Relaxed surfaces of GaTaSnO6 (Pbcn)

Miller indices refer to the conventional cell with roughly a = 4.6 Å, b = 16.9 Å, c = 5.0 Å. A slab's termination, or an adsorbate's site, needn't be the most stable one. Unless it was free, the lattice is the bulk crystal's, which may come from another functional.

A (010) slab (4 Ga, 24 O, 4 Sn and 4 Ta atoms), relaxed in r2SCAN:
36
Lattice="4.6441 0 0 0 5.05 0 0 0 30.599" pbc="T T F"
O 3.459 2.709 7.478
O 1.185 4.866 7.478
Ga 2.322 1.262 8.028
Ta 0 3.787 8.49
O 3.553 0.306 9.018
O 1.092 2.219 9.018
O 3.599 2.947 10.218
O 1.045 4.628 10.218
Sn 0 1.262 10.6
Sn 2.322 3.787 11.543
O 3.368 0.43 11.912
O 1.277 2.095 11.912
O 3.395 2.886 13.159
O 1.249 4.689 13.159
Ta 2.322 1.262 13.565
Ga 0 3.787 14.379
O 3.584 0.392 14.685
O 1.06 2.133 14.685
O 3.584 2.917 15.914
O 1.06 4.658 15.914
Ga 0 1.262 16.22
Ta 2.322 3.787 17.034
O 3.395 0.361 17.44
O 1.249 2.164 17.44
O 3.368 2.955 18.687
O 1.277 4.62 18.687
Sn 2.322 1.262 19.056
Sn 0 3.787 19.999
O 3.599 0.422 20.381
O 1.045 2.103 20.381
O 3.553 2.831 21.581
O 1.092 4.744 21.581
Ta 0 1.262 22.109
Ga 2.322 3.787 22.571
O 3.459 0.184 23.121
O 1.185 2.341 23.121
